Relaxed structures from a DFT study of an O vacancy near the interface of amorphous SiO2 on amorphous InGaZnO4

They can include metastable forms and reference structures, such as a clean host or a free molecule. Learned potentials proposed many of the starting structures, and made any amorphous part.

A reaction's end (Ga20H2In20O149Si35Zn20), relaxed in r2SCAN:
246
Lattice="11 0 0 0 11 0 0 0 26.3236" pbc="T T T"
O 7.611 9.941 0.137
Si 9.307 10.061 0.09
O 4.721 10.27 0.106
O 6.709 1.872 0.406
O 9.734 0.531 0.456
O 1.534 7.452 0.512
Zn 8.828 2.136 0.633
O 4.625 3.727 0.583
Zn 0.437 5.762 0.59
Ga 6.281 0.132 0.72
O 2.141 2.477 0.728
O 2.06 10.396 0.803
In 5.396 5.777 0.93
O 9.531 6.004 0.993
O 6.625 7.459 1.163
O 9.987 9.011 1.153
In 8.626 7.553 1.904
Ga 0.928 8.71 1.886
Zn 3.003 3.857 1.972
In 1.903 0.98 2.196
O 9.054 3.231 2.196
O 1.077 4.721 2.191
O 6.093 10.763 2.486
O 4.324 5.386 2.686
Zn 4.647 9.351 2.671
O 2.729 8.434 2.812
Ga 10.707 3.602 2.867
O 10.974 7.457 3.067
O 0.745 10.221 3.138
O 6.03 2.833 3.159
O 0.457 1.999 3.314
O 3.535 10.905 3.289
O 3.161 2.51 3.419
Zn 7.884 2.473 3.496
Zn 3.689 6.98 3.737
O 8.184 8.531 3.683
Ga 5.591 4.501 3.783
O 7.056 5.621 3.908
Zn 0.831 5.902 3.906
Zn 7.428 10.273 3.874
In 5.059 1.183 3.978
Ga 2.276 9.819 4.132
O 8.582 0.809 4.241
O 5.165 8.202 4.23
O 10.396 4.519 4.504
In 10.672 0.596 4.657
In 9.999 8.178 4.773
O 2.453 6.127 4.932
Zn 6.856 7.385 4.875
Ga 2.597 2.198 5.157
O 6.173 10.869 5.269
O 1.794 0.543 5.363
O 4.812 4.585 5.448
In 8.443 4.931 5.373
O 7.329 3.145 5.57
O 2.698 8.993 5.689
O 10.632 9.824 5.766
O 4.308 1.886 5.885
O 8.645 6.949 5.858
Zn 5.047 9.287 5.941
O 0.24 7.004 6.079
O 1.909 3.555 6.231
O 10.15 1.848 6.304
Zn 10.92 3.636 6.334
Ga 3.196 4.966 6.277
In 7.966 1.233 6.359
Ga 1.943 7.512 6.511
Ga 5.672 3.497 6.725
O 6.243 7.902 6.902
In 2.026 10.471 7.223
O 9.491 4.76 7.286
O 3.074 6.377 7.438
O 8.213 10.471 7.425
Ga 10.039 6.624 7.472
Ga 4.551 0.94 7.616
O 6.171 1.817 7.603
Zn 10.079 9.811 7.637
O 4.295 10.118 7.555
O 6.635 4.895 7.657
Ga 7.55 8.802 7.827
O 4.041 3.885 7.887
O 2.792 1.24 8.134
O 1.645 8.606 8.173
Zn 10.401 1.636 8.343
O 9.246 8.109 8.28
O 8.527 2.194 8.429
Ga 2.452 2.993 8.446
Zn 5.718 6.589 8.368
O 0.363 10.977 8.45
Ga 8.012 4.004 8.579
O 0.611 3.229 8.678
O 0.411 6.16 8.728
Ga 6.847 1.455 9.402
In 2.351 6.925 9.396
O 4.413 7.605 9.502
O 6.868 9.064 9.533
Ga 10.836 4.662 9.58
O 5.07 0.694 9.674
In 4.793 9.595 9.702
Zn 4.896 4.079 9.825
O 6.678 3.287 9.916
O 9.008 4.828 9.924
Zn 1.007 9.612 9.957
O 3.194 2.983 10.227
O 6.364 6.101 10.432
O 3.592 5.526 10.577
O 7.719 0.668 10.819
In 8.411 9.62 10.787
O 2.912 10.102 10.763
O 10.379 10.26 10.817
In 3.275 1.104 11.041
O 1.448 7.963 11.065
O 0.653 4.917 11.208
Ga 8 5.786 11.202
Ga 4.862 6.714 11.336
O 9.84 2.405 11.353
Zn 2.465 4.243 11.499
O 9.075 7.199 11.645
Ga 10.668 0.805 11.82
In 7.806 2.644 11.789
O 1.361 1.542 11.972
O 4.8 8.456 12.096
O 5.785 2.42 12.308
In 0.209 6.83 12.3
Zn 10.778 3.661 12.477
O 7.702 4.614 12.604
In 2.739 8.883 12.729
O 7.545 9.421 12.666
O 3.695 1.115 13.142
O 4.685 5.703 13.121
O 2.277 6.818 13.334
O 9.939 10.93 13.348
O 2.562 4.13 13.415
Zn 8.512 7.882 13.446
Zn 7.948 0.143 13.52
Si 5.225 1.555 13.568
O 10.651 5.263 13.583
Ga 5.782 9.188 13.579
O 10.41 8.261 13.705
O 5.994 0.113 13.76
O 1.355 10.039 13.766
O 8.26 2.018 13.912
Si 3.197 5.588 13.873
In 1.99 2.042 14.006
In 6.137 4.318 14.028
O 10.906 2.487 14.056
Si 10.816 9.773 14.137
O 6.833 7.863 14.479
O 4.087 9.202 14.557
H 8.846 6.347 14.719
O 5.262 2.604 14.784
Si 9.51 2.428 14.88
Si 9.87 5.335 14.987
O 9.182 3.934 15.394
O 3.42 5.625 15.475
O 6.627 5.45 15.619
O 10.251 9.928 15.671
Si 6.936 6.984 15.884
O 2.145 2.373 15.972
Si 3.91 9.818 16.072
O 9.68 1.456 16.154
O 10.841 5.801 16.177
O 2.694 10.869 16.214
O 5.305 10.567 16.39
H 8.25 7.232 16.501
O 7.836 10.71 16.639
Si 9.447 10.934 16.653
O 5.916 7.688 16.89
Si 3.442 5.119 17.017
Si 2.443 1.249 17.061
O 4.457 3.885 17.139
O 3.647 8.73 17.247
Si 6.439 0.189 17.332
O 6.282 1.804 17.416
O 1.922 4.819 17.514
Si 0.46 5.503 17.628
Si 4.704 7.7 17.924
O 3.745 1.546 17.997
Si 4.97 2.604 17.963
O 4.008 6.257 18.029
O 1.221 1.09 18.102
O 9.986 10.726 18.154
O 0.588 6.971 18.311
O 10.476 4.559 18.509
O 6.304 10.622 18.85
Si 10.941 0.734 18.989
O 10.031 2.044 19.291
O 5.392 8.185 19.328
O 5.362 3.12 19.456
O 2.546 8.129 19.731
Si 10.275 3.561 19.766
Si 1.109 7.376 19.769
Si 5.677 9.662 19.976
O 0.411 0.031 20.358
O 3.072 3.999 20.398
O 0.084 8.397 20.499
O 4.194 10.053 20.534
O 1.287 6.027 20.63
O 0.602 3.514 20.678
Si 4.653 3.873 20.68
O 9.048 4.073 20.717
O 5.171 5.4 20.883
Si 3.237 8.843 21.022
Si 1.736 4.556 21.094
Si 0.528 9.742 21.309
O 6.606 9.71 21.296
O 3.994 7.677 21.872
O 2.038 9.517 21.867
O 4.902 3.04 22.043
Si 4.967 6.411 22.127
Si 8.772 3.923 22.302
O 6.448 6.941 22.451
O 7.485 2.991 22.561
O 10.621 9.962 22.599
O 1.926 4.654 22.69
O 5.946 0.812 22.85
Si 6.597 10.327 22.814
O 8.861 8.025 22.86
Si 6.035 2.408 23.001
O 10.114 3.38 23.019
O 8.502 5.375 23.047
Si 7.827 6.856 23.243
O 8.159 10.564 23.198
O 4.364 5.535 23.379
Si 9.336 9.491 23.407
Si 2.904 5.018 23.909
O 5.898 9.348 23.871
O 5.72 2.845 24.532
Si 10.544 3.395 24.588
O 2.328 6.309 24.721
O 0.718 2.309 24.82
O 2.948 3.659 24.804
O 7.56 6.911 24.852
O 9.717 9.441 24.97
O 2.974 0.883 25.134
O 2.823 9.048 25.08
O 10.886 4.888 25.176
O 9.114 3.131 25.346
Si 2.225 2.329 25.435
In 8.689 5.234 25.638
In 6.146 8.424 25.65
Si 2.733 7.535 25.704
Si 3.13 10.436 25.905
Si 5.921 3.183 26.098
O 4.284 7.235 26.186
O 6.854 4.524 26.303

A reaction's end (Ga20H2In20O149Si35Zn20), relaxed in r2SCAN:
246
Lattice="11 0 0 0 11 0 0 0 26.3236" pbc="T T T"
O 4.772 10.319 0.019
Si 9.329 10.108 0.098
O 7.638 9.993 0.169
O 9.775 0.578 0.445
O 6.732 1.915 0.379
O 4.655 3.771 0.545
O 1.561 7.498 0.498
Zn 8.844 2.175 0.593
Zn 0.462 5.803 0.563
Ga 6.288 0.18 0.71
O 2.173 2.534 0.704
O 2.126 10.463 0.789
In 5.415 5.817 0.905
O 9.557 6.041 0.974
O 6.666 7.481 1.119
O 10.015 9.054 1.155
In 8.65 7.589 1.888
Ga 0.924 8.735 1.89
Zn 3.002 3.903 1.959
In 1.898 1.03 2.175
O 9.037 3.257 2.173
O 1.062 4.753 2.177
O 6.055 10.801 2.47
O 4.304 5.426 2.653
Zn 4.617 9.398 2.688
Ga 10.684 3.636 2.847
O 2.711 8.476 2.817
O 5.998 2.86 3.144
O 10.958 7.495 3.076
O 0.739 10.27 3.112
O 0.447 2.038 3.306
O 3.512 10.949 3.311
O 3.137 2.559 3.424
Zn 7.858 2.51 3.471
Zn 3.661 7.008 3.729
O 8.168 8.568 3.656
Ga 5.55 4.527 3.767
Zn 7.405 10.305 3.845
O 7.013 5.643 3.891
Zn 0.803 5.923 3.886
In 5.035 1.223 3.99
Ga 2.245 9.867 4.14
O 8.558 0.842 4.217
O 5.136 8.233 4.235
O 10.356 4.553 4.482
In 10.644 0.622 4.634
Zn 6.831 7.421 4.845
In 9.958 8.185 4.789
O 2.417 6.153 4.921
Ga 2.555 2.232 5.155
O 6.159 10.899 5.258
O 1.756 0.576 5.374
O 4.762 4.598 5.432
In 8.391 4.963 5.37
O 7.294 3.161 5.551
O 2.651 9.022 5.69
O 10.6 9.85 5.747
O 8.577 6.982 5.837
O 4.26 1.913 5.896
Zn 5.03 9.325 5.95
O 0.192 7.005 6.105
In 7.932 1.247 6.339
O 10.122 1.874 6.291
O 1.861 3.577 6.261
Zn 10.866 3.673 6.297
Ga 3.155 4.995 6.275
Ga 1.898 7.539 6.499
Ga 5.633 3.514 6.709
O 6.202 7.945 6.922
In 1.99 10.498 7.235
O 9.454 4.784 7.264
O 3.023 6.404 7.433
O 8.18 10.495 7.429
Ga 10.024 6.619 7.521
Ga 4.501 0.979 7.639
O 6.137 1.832 7.582
O 6.599 4.916 7.622
Zn 10.049 9.827 7.62
O 4.243 10.156 7.551
Ga 7.523 8.823 7.85
O 4.003 3.914 7.889
O 2.741 1.278 8.176
O 1.566 8.627 8.163
Zn 10.372 1.673 8.321
Zn 5.653 6.609 8.334
O 9.222 8.124 8.269
O 8.495 2.229 8.421
Ga 2.394 3.046 8.449
O 0.318 0.001 8.452
Ga 7.965 4.034 8.568
O 0.562 3.254 8.773
O 0.367 6.141 8.798
Ga 6.82 1.476 9.371
In 2.276 6.981 9.393
O 4.348 7.636 9.478
O 6.845 9.094 9.561
O 5.032 0.724 9.661
Ga 10.775 4.667 9.698
In 4.768 9.619 9.706
Zn 4.835 4.116 9.825
O 6.62 3.302 9.894
O 8.938 4.909 9.894
Zn 0.93 9.669 9.987
O 3.131 3.046 10.245
O 6.262 6.085 10.38
O 3.446 5.569 10.571
O 2.866 10.121 10.73
O 7.682 0.705 10.801
In 8.374 9.646 10.843
O 10.319 10.367 10.851
In 3.167 1.133 10.972
O 1.38 8.02 11.088
Ga 7.918 5.859 11.169
Ga 4.77 6.732 11.283
O 9.768 2.564 11.431
O 0.484 4.984 11.389
Zn 2.325 4.269 11.52
O 8.967 7.326 11.566
Ga 10.579 0.94 11.819
In 7.725 2.649 11.775
O 1.288 1.605 11.95
O 4.802 8.486 12.034
O 5.706 2.495 12.334
In 0.152 6.921 12.379
O 7.608 4.641 12.526
Zn 10.404 3.95 12.681
In 2.734 8.942 12.706
O 7.586 9.5 12.774
O 4.59 5.734 13.038
O 3.606 1.098 13.055
O 9.952 0.086 13.41
O 2.197 6.874 13.374
Zn 8.537 7.907 13.43
Si 5.113 1.522 13.532
O 2.48 4.183 13.451
Ga 5.824 9.166 13.516
O 5.952 0.128 13.639
Zn 7.928 0.22 13.718
O 10.013 5.642 13.69
O 10.387 8.41 13.692
O 1.388 10.133 13.749
In 5.959 4.211 13.852
Si 3.145 5.64 13.868
In 1.893 2.072 13.961
O 8.233 2.119 13.992
O 10.856 2.773 14.141
Si 10.849 9.904 14.137
O 6.885 7.734 14.447
O 4.156 9.173 14.489
O 5.102 2.533 14.768
Si 9.467 2.583 14.976
Si 9.476 5.574 15.254
O 3.474 5.683 15.446
O 6.38 5.278 15.485
O 9.045 4.033 15.563
Si 7.237 6.604 15.621
O 10.384 10.039 15.701
O 2.099 1.919 15.93
Si 4.132 9.663 16.056
O 9.76 1.567 16.195
O 10.796 5.871 16.162
O 5.401 10.643 16.231
O 7.911 10.812 16.427
O 2.792 10.428 16.509
Si 9.518 0.032 16.636
Si 3.573 5.162 16.982
O 4.406 8.426 17.035
Si 2.49 0.927 17.107
O 4.291 3.735 17.052
O 6.826 7.265 17.058
Si 6.525 0.226 17.209
O 6.308 1.823 17.367
O 2.028 5.09 17.508
Si 0.494 5.618 17.588
Si 5.402 7.439 17.832
Si 4.934 2.536 17.9
O 4.5 6.1 17.938
O 3.799 1.385 17.97
O 1.293 0.854 18.193
O 9.913 10.777 18.174
O 0.506 7.078 18.293
O 10.589 4.595 18.469
O 6.495 10.544 18.68
Si 10.935 0.713 19.025
O 10.125 2.099 19.224
O 5.829 8.06 19.281
O 5.336 3.107 19.372
O 2.594 8.127 19.57
Si 10.362 3.605 19.724
Si 1.14 7.425 19.718
H 8.36 6.817 19.794
Si 5.913 9.594 19.846
H 8.869 7.3 20.04
O 4.379 9.946 20.253
O 3.135 4.08 20.392
O 0.272 0.075 20.464
O 0.177 8.446 20.52
Si 4.712 3.875 20.63
O 1.326 6.068 20.562
O 0.673 3.546 20.658
O 9.123 4.106 20.666
O 5.312 5.371 20.843
Si 3.352 8.842 20.817
Si 1.783 4.615 21.068
O 6.75 9.781 21.212
Si 0.64 9.775 21.334
O 4.068 7.67 21.699
O 2.222 9.63 21.671
O 4.957 3.022 21.984
Si 5.042 6.424 22.042
Si 8.832 3.984 22.252
O 6.499 6.991 22.407
O 7.535 3.069 22.515
O 1.941 4.736 22.665
O 10.874 9.859 22.735
Si 6.779 10.382 22.735
O 6.091 0.846 22.817
O 8.934 8.071 22.831
Si 6.106 2.445 22.959
O 10.161 3.433 22.988
O 8.565 5.437 22.984
O 8.361 10.634 23.05
Si 7.882 6.911 23.195
O 4.394 5.584 23.301
Si 9.462 9.511 23.395
O 6.125 9.39 23.811
Si 2.943 5.082 23.869
O 5.766 2.884 24.487
Si 10.58 3.452 24.558
O 2.382 6.367 24.699
O 0.754 2.37 24.798
O 2.986 3.72 24.765
O 7.606 6.947 24.806
O 9.704 9.464 24.983
O 3.008 0.947 25.101
O 10.916 4.947 25.148
O 2.843 9.105 25.055
O 9.15 3.182 25.318
Si 2.264 2.393 25.408
In 8.716 5.285 25.609
In 6.207 8.475 25.614
Si 2.765 7.595 25.689
Si 3.168 10.498 25.871
Si 5.951 3.227 26.057
O 4.319 7.304 26.171
O 6.881 4.569 26.267

A reaction's end (Ga20H2In20O149Si35Zn20), relaxed in r2SCAN:
246
Lattice="11 0 0 0 11 0 0 0 26.3236" pbc="T T T"
O 6.916 4.555 0.031
Si 9.357 10.092 0.047
O 4.785 10.303 0.029
O 7.662 9.985 0.128
O 9.806 0.563 0.383
O 6.746 1.899 0.41
Zn 0.492 5.803 0.547
O 1.577 7.497 0.512
Zn 8.867 2.144 0.591
O 4.665 3.778 0.559
Ga 6.309 0.158 0.713
O 2.19 2.532 0.712
O 2.14 10.454 0.815
In 5.435 5.819 0.942
O 9.594 6.048 0.979
O 6.69 7.481 1.127
O 10.037 9.053 1.123
In 8.68 7.59 1.893
Ga 0.927 8.751 1.892
Zn 3.014 3.904 1.971
O 9.045 3.277 2.128
In 1.918 1.04 2.186
O 1.084 4.77 2.171
O 6.057 10.794 2.473
O 4.291 5.442 2.668
Zn 4.619 9.409 2.702
Ga 10.684 3.663 2.816
O 2.702 8.49 2.832
O 5.972 2.875 3.132
O 10.938 7.537 3.092
O 0.725 10.277 3.143
O 0.44 2.057 3.27
O 3.522 10.954 3.349
O 3.138 2.541 3.422
Zn 7.843 2.577 3.433
O 8.149 8.573 3.638
Zn 3.654 7.021 3.747
Ga 5.547 4.54 3.777
Zn 7.446 10.335 3.812
O 6.997 5.676 3.873
Zn 0.798 5.957 3.858
In 5.042 1.242 4.028
O 8.54 0.909 4.159
Ga 2.244 9.879 4.15
O 5.113 8.262 4.266
O 10.319 4.623 4.415
In 10.623 0.655 4.6
Zn 6.827 7.456 4.838
In 9.931 8.229 4.806
O 2.382 6.203 4.94
Ga 2.523 2.223 5.152
O 6.228 10.924 5.267
O 1.698 0.573 5.407
O 4.749 4.61 5.423
In 8.365 4.986 5.367
O 7.282 3.192 5.517
O 2.569 9.064 5.72
O 8.562 6.994 5.845
O 10.134 9.994 5.77
O 4.198 1.858 5.927
Zn 5.066 9.387 5.959
O 1.79 3.623 6.111
O 0.173 7.116 6.143
O 10.125 1.939 6.219
Zn 10.848 3.744 6.195
In 7.939 1.264 6.289
Ga 3.109 4.98 6.254
Ga 1.904 7.556 6.518
Ga 5.593 3.534 6.741
O 6.185 7.994 6.928
O 9.472 4.811 7.239
In 2.034 10.548 7.292
O 3.099 6.451 7.415
O 6.149 1.877 7.543
Ga 9.969 6.674 7.514
O 4.217 10.17 7.545
O 6.566 4.924 7.639
Ga 4.547 0.981 7.725
Zn 9.9 9.983 7.704
O 3.923 3.977 7.774
O 7.902 10.682 7.808
Ga 7.434 8.832 7.99
Zn 5.338 6.519 8.065
Zn 10.497 1.805 8.23
O 9.182 8.215 8.245
O 1.595 8.662 8.217
O 8.592 2.228 8.323
O 0.311 0.065 8.396
O 2.797 1.329 8.373
Ga 2.514 3.143 8.597
Ga 7.946 3.994 8.555
O 0.328 6.211 8.802
O 0.674 3.333 8.851
Ga 7.072 1.198 9.199
In 2.248 7.017 9.42
O 4.405 7.522 9.482
O 5.163 0.625 9.625
Ga 10.743 4.729 9.694
O 6.827 8.902 9.729
O 8.892 4.996 9.817
In 4.778 9.536 9.776
O 6.806 3.079 9.854
Zn 0.9 9.634 9.965
O 3.317 3.15 10.358
Zn 5.162 3.847 10.507
O 6.073 5.671 10.716
O 2.843 10.123 10.676
O 7.728 0.527 10.815
In 3.128 1.132 10.847
O 3.124 5.766 10.82
O 10.291 10.306 10.781
In 8.382 9.467 11.007
Ga 7.86 5.767 11.192
O 1.351 8.052 11.167
O 9.749 2.528 11.296
Ga 4.658 6.688 11.347
O 0.337 4.963 11.446
Zn 2.204 4.247 11.567
Ga 10.558 0.921 11.684
In 7.737 2.449 11.713
O 8.758 7.29 11.655
O 1.268 1.609 11.806
O 4.699 8.524 11.964
O 5.686 2.685 12.224
O 7.917 4.464 12.533
In 0.341 6.824 12.523
Zn 10.05 4.013 12.643
In 2.657 9.01 12.69
O 3.58 1.289 12.951
O 7.567 9.404 12.995
O 4.604 5.606 13.102
O 9.899 0.11 13.306
O 5.91 0.253 13.409
Si 5.087 1.666 13.411
Ga 5.66 9.313 13.434
O 2.39 4.194 13.494
O 2.273 6.89 13.512
Zn 8.62 7.807 13.546
O 10.465 8.465 13.502
O 1.354 10.309 13.699
Zn 7.889 0.177 13.753
In 1.798 2.071 13.867
In 6.178 4.284 13.905
Si 3.168 5.577 13.934
O 10.064 5.731 13.865
O 8.169 2.074 14.024
O 10.769 2.748 13.982
Si 10.824 9.953 14.022
O 5.963 7.779 14.382
O 3.96 9.494 14.405
O 5.23 2.615 14.687
Si 9.47 2.503 14.93
H 8.29 7.673 15.185
O 6.959 5.5 15.29
Si 9.942 5.338 15.449
Si 6.881 7.067 15.446
O 3.528 5.598 15.516
O 9.154 3.932 15.613
O 10.324 9.949 15.583
O 2.156 2.096 15.839
Si 4.033 9.799 16.004
O 9.821 1.463 16.112
O 0.446 5.203 16.057
O 5.41 10.65 16.188
H 9.297 6.347 16.284
O 2.75 10.614 16.526
O 7.929 10.734 16.454
Si 9.547 10.947 16.581
O 4.752 3.843 17.024
Si 3.751 5.088 17.032
O 6.635 7.515 16.973
O 4.206 8.531 16.991
Si 2.493 1.136 17.058
Si 6.539 0.182 17.2
O 6.415 1.782 17.371
Si 0.816 5.261 17.62
O 2.337 4.729 17.748
Si 5.245 7.599 17.81
O 3.823 1.564 17.903
Si 5.092 2.559 17.915
O 4.498 6.19 17.948
O 1.284 1.116 18.137
O 0.734 6.806 18.145
O 10.04 10.712 18.088
O 10.744 4.399 18.485
O 6.426 10.557 18.689
Si 10.989 0.693 18.973
O 10.073 1.981 19.335
O 5.723 8.126 19.273
O 5.42 3.041 19.433
O 2.655 8.031 19.533
Si 1.217 7.279 19.607
Si 10.404 3.49 19.78
Si 5.839 9.638 19.875
O 0.191 8.308 20.331
O 4.305 9.958 20.312
O 0.422 10.941 20.322
O 3.168 3.939 20.461
O 1.38 5.952 20.51
O 0.706 3.429 20.726
Si 4.751 3.799 20.676
O 9.174 4.085 20.679
O 5.307 5.315 20.85
Si 3.345 8.758 20.815
Si 1.816 4.518 21.094
Si 0.622 9.619 21.208
O 6.701 9.806 21.222
O 4.093 7.616 21.696
O 2.162 9.432 21.677
O 5.005 2.977 22.04
Si 5.054 6.37 22.047
Si 8.86 3.937 22.262
O 6.514 6.935 22.392
O 7.586 2.986 22.512
O 10.794 9.77 22.564
O 1.95 4.732 22.683
O 8.919 8.002 22.828
Si 6.751 10.345 22.769
O 6.087 0.812 22.927
Si 6.153 2.413 23.015
O 10.194 3.403 22.998
O 8.558 5.375 23.003
O 8.336 10.575 23.064
Si 7.875 6.846 23.211
O 4.411 5.552 23.32
Si 9.449 9.452 23.353
O 6.097 9.317 23.806
Si 2.958 5.061 23.888
O 5.835 2.914 24.525
Si 10.597 3.432 24.57
O 2.402 6.346 24.725
O 0.769 2.349 24.814
O 3.006 3.693 24.769
O 7.598 6.896 24.817
O 9.758 9.444 24.933
O 3.021 0.928 25.119
O 2.851 9.093 25.073
O 10.932 4.927 25.156
O 9.16 3.167 25.316
Si 2.278 2.376 25.42
In 8.732 5.257 25.645
In 6.214 8.449 25.625
Si 2.781 7.582 25.707
Si 3.181 10.483 25.89
Si 5.979 3.227 26.106
O 4.334 7.294 26.192

A reaction's end (Ga20H2In20O149Si35Zn20), relaxed in r2SCAN:
246
Lattice="11 0 0 0 11 0 0 0 26.3236" pbc="T T T"
O 4.772 10.32 0.019
Si 9.329 10.108 0.098
O 7.638 9.993 0.169
O 9.775 0.578 0.444
O 6.732 1.916 0.38
O 4.655 3.772 0.545
O 1.561 7.499 0.498
Zn 8.845 2.176 0.593
Zn 0.462 5.803 0.564
Ga 6.289 0.18 0.71
O 2.173 2.535 0.704
O 2.126 10.463 0.789
In 5.415 5.817 0.905
O 9.557 6.042 0.973
O 6.666 7.481 1.119
O 10.015 9.055 1.155
In 8.65 7.589 1.888
Ga 0.924 8.734 1.891
Zn 3.003 3.903 1.959
In 1.899 1.03 2.175
O 9.037 3.257 2.173
O 1.062 4.753 2.177
O 6.055 10.801 2.471
O 4.304 5.426 2.654
Zn 4.618 9.398 2.688
Ga 10.685 3.636 2.847
O 2.711 8.476 2.818
O 5.998 2.86 3.145
O 10.958 7.495 3.076
O 0.74 10.27 3.112
O 0.447 2.038 3.306
O 3.512 10.949 3.311
O 3.137 2.559 3.425
Zn 7.858 2.51 3.471
Zn 3.661 7.008 3.729
O 8.169 8.568 3.656
Ga 5.55 4.527 3.767
Zn 7.405 10.305 3.845
O 7.013 5.643 3.891
Zn 0.803 5.923 3.886
In 5.035 1.223 3.99
Ga 2.245 9.867 4.14
O 8.558 0.842 4.217
O 5.136 8.233 4.235
O 10.357 4.553 4.483
In 10.645 0.623 4.634
Zn 6.831 7.421 4.846
In 9.958 8.185 4.789
O 2.417 6.153 4.922
Ga 2.556 2.232 5.155
O 6.159 10.898 5.258
O 1.756 0.576 5.374
O 4.762 4.598 5.433
In 8.391 4.963 5.37
O 7.294 3.161 5.551
O 2.652 9.022 5.69
O 10.6 9.85 5.747
O 8.577 6.982 5.837
O 4.26 1.912 5.897
Zn 5.03 9.325 5.95
O 0.192 7.005 6.105
In 7.932 1.247 6.339
O 10.122 1.874 6.291
O 1.861 3.577 6.261
Zn 10.867 3.673 6.298
Ga 3.155 4.995 6.276
Ga 1.898 7.539 6.5
Ga 5.633 3.514 6.71
O 6.203 7.945 6.922
In 1.99 10.498 7.236
O 9.454 4.784 7.265
O 3.022 6.404 7.434
O 8.18 10.495 7.429
Ga 10.024 6.619 7.521
Ga 4.502 0.979 7.64
O 6.138 1.832 7.582
O 6.6 4.917 7.622
Zn 10.049 9.827 7.621
O 4.243 10.156 7.551
O 4.003 3.914 7.89
Ga 7.523 8.823 7.851
O 2.741 1.278 8.177
O 1.566 8.627 8.163
Zn 10.372 1.673 8.322
Zn 5.654 6.609 8.335
O 9.222 8.124 8.269
O 8.495 2.229 8.421
Ga 2.394 3.046 8.45
O 0.318 0.001 8.452
Ga 7.965 4.034 8.569
O 0.562 3.254 8.773
O 0.367 6.141 8.798
Ga 6.82 1.476 9.371
In 2.276 6.981 9.393
O 4.348 7.636 9.479
O 6.845 9.094 9.561
O 5.032 0.724 9.662
Ga 10.775 4.667 9.699
In 4.769 9.619 9.706
Zn 4.835 4.116 9.825
O 6.62 3.302 9.894
O 8.938 4.909 9.894
Zn 0.93 9.669 9.987
O 3.131 3.046 10.245
O 6.262 6.086 10.38
O 3.447 5.569 10.571
O 2.866 10.121 10.73
O 7.682 0.705 10.801
In 8.374 9.646 10.844
O 10.319 10.367 10.851
In 3.167 1.133 10.973
O 1.38 8.02 11.089
Ga 7.918 5.859 11.17
Ga 4.771 6.732 11.283
O 9.768 2.564 11.431
O 0.485 4.984 11.389
Zn 2.325 4.27 11.521
O 8.967 7.326 11.566
Ga 10.579 0.94 11.819
In 7.725 2.649 11.775
O 1.288 1.605 11.951
O 4.802 8.486 12.035
O 5.706 2.495 12.334
In 0.152 6.922 12.379
O 7.608 4.641 12.526
Zn 10.404 3.95 12.681
In 2.734 8.942 12.707
O 7.586 9.5 12.774
O 4.59 5.734 13.038
O 3.606 1.097 13.055
O 9.952 0.086 13.41
O 2.197 6.874 13.374
Zn 8.537 7.907 13.431
Si 5.113 1.522 13.533
O 2.48 4.183 13.451
Ga 5.824 9.166 13.516
O 5.952 0.128 13.64
Zn 7.928 0.22 13.719
O 10.013 5.642 13.69
O 10.387 8.411 13.692
O 1.388 10.133 13.75
In 5.959 4.21 13.852
Si 3.145 5.64 13.868
In 1.893 2.072 13.961
O 8.233 2.119 13.992
O 10.856 2.773 14.141
Si 10.849 9.904 14.137
O 6.885 7.734 14.447
O 4.156 9.173 14.489
O 5.102 2.533 14.768
Si 9.467 2.584 14.976
Si 9.476 5.574 15.253
O 3.474 5.683 15.447
O 6.38 5.278 15.485
O 9.044 4.033 15.563
Si 7.237 6.604 15.621
O 10.384 10.039 15.701
O 2.099 1.92 15.93
Si 4.132 9.663 16.056
O 9.76 1.567 16.195
O 10.796 5.871 16.162
O 5.401 10.643 16.232
O 7.911 10.813 16.428
O 2.791 10.429 16.509
Si 9.518 0.032 16.636
Si 3.573 5.162 16.982
O 4.405 8.426 17.036
Si 2.49 0.928 17.107
O 4.292 3.735 17.052
O 6.825 7.265 17.058
Si 6.525 0.226 17.209
O 6.308 1.823 17.367
O 2.027 5.089 17.507
Si 0.494 5.618 17.588
Si 5.402 7.439 17.832
Si 4.934 2.536 17.9
O 4.499 6.101 17.939
O 3.799 1.385 17.97
O 1.293 0.855 18.193
O 9.913 10.778 18.174
O 0.507 7.078 18.292
O 10.588 4.596 18.469
O 6.494 10.545 18.68
Si 10.936 0.714 19.025
O 10.125 2.1 19.225
O 5.828 8.06 19.281
O 5.336 3.107 19.373
O 2.594 8.127 19.57
Si 10.362 3.605 19.724
Si 1.14 7.426 19.717
H 8.361 6.789 19.808
Si 5.913 9.594 19.846
H 8.864 7.281 20.044
O 4.379 9.946 20.255
O 3.135 4.082 20.392
O 0.273 0.076 20.464
O 0.176 8.447 20.518
Si 4.712 3.876 20.63
O 1.325 6.068 20.562
O 0.673 3.547 20.659
O 9.123 4.106 20.667
O 5.313 5.372 20.843
Si 3.352 8.842 20.817
Si 1.783 4.617 21.068
O 6.751 9.781 21.212
Si 0.639 9.775 21.333
O 4.067 7.669 21.699
O 2.222 9.629 21.671
O 4.957 3.022 21.984
Si 5.043 6.424 22.042
Si 8.832 3.983 22.252
O 6.5 6.992 22.407
O 7.535 3.068 22.515
O 1.941 4.737 22.665
O 10.873 9.858 22.734
Si 6.779 10.381 22.735
O 6.091 0.846 22.816
O 8.934 8.07 22.832
Si 6.106 2.445 22.959
O 10.161 3.433 22.988
O 8.565 5.436 22.986
O 8.361 10.634 23.051
Si 7.882 6.911 23.196
O 4.394 5.584 23.301
Si 9.462 9.511 23.395
O 6.124 9.39 23.811
Si 2.943 5.082 23.869
O 5.766 2.883 24.487
Si 10.58 3.452 24.558
O 2.382 6.367 24.7
O 0.754 2.369 24.798
O 2.986 3.72 24.764
O 7.606 6.948 24.806
O 9.704 9.464 24.983
O 3.008 0.947 25.101
O 10.916 4.946 25.148
O 2.843 9.105 25.056
O 9.15 3.182 25.318
Si 2.264 2.393 25.408
In 8.716 5.285 25.608
In 6.207 8.475 25.614
Si 2.765 7.595 25.69
Si 3.169 10.498 25.871
Si 5.952 3.228 26.057
O 4.32 7.304 26.172
O 6.881 4.57 26.266
